Relaxed structures from a DFT study of the 180° domain wall on (10-10) in R3c LiNbO3

They can include metastable forms and reference structures, such as a clean host or a free molecule. Learned potentials proposed many of the starting structures, and made any amorphous part.

The unit cell (LiNbO3), relaxed in r2SCAN+rVV10:
{"group": "R3c", "cell": {"a": 5.27, "c": 13.611}, "sites": [["Li", "6a", 0, 0, 0.2976], ["Nb", "6a", 0, 0, 0.0184], ["O", "18b", 0.0533, 0.342, 0.5813]]}

The unit cell (LiNbO3), relaxed in LDA:
{"group": "R3c", "cell": {"a": 5.22, "c": 13.451}, "sites": [["Li", "6a", 0, 0, 0.2975], ["Nb", "6a", 0, 0, 0.0167], ["O", "18b", 0.0537, 0.3437, 0.5819]]}

The unit cell (LiNbO3), relaxed in HSE06:
{"group": "R3c", "cell": {"a": 5.285, "c": 13.647}, "sites": [["Li", "6a", 0, 0, 0.2994], ["Nb", "6a", 0, 0, 0.0184], ["O", "18b", 0.0601, 0.3408, 0.5807]]}

The unit cell (LiNbO3), relaxed in r2SCAN:
{"group": "R3c", "cell": {"a": 5.292, "c": 13.67}, "sites": [["Li", "6a", 0, 0, 0.2984], ["Nb", "6a", 0, 0, 0.0184], ["O", "18b", 0.0561, 0.3414, 0.5811]]}

The unit cell (LiNbO3), relaxed in PBEsol:
{"group": "R3c", "cell": {"a": 5.287, "c": 13.604}, "sites": [["Li", "6a", 0, 0, 0.2022], ["Nb", "6a", 0, 0, 0.4824], ["O", "18b", 0.0087, 0.3915, 0.7518]]}
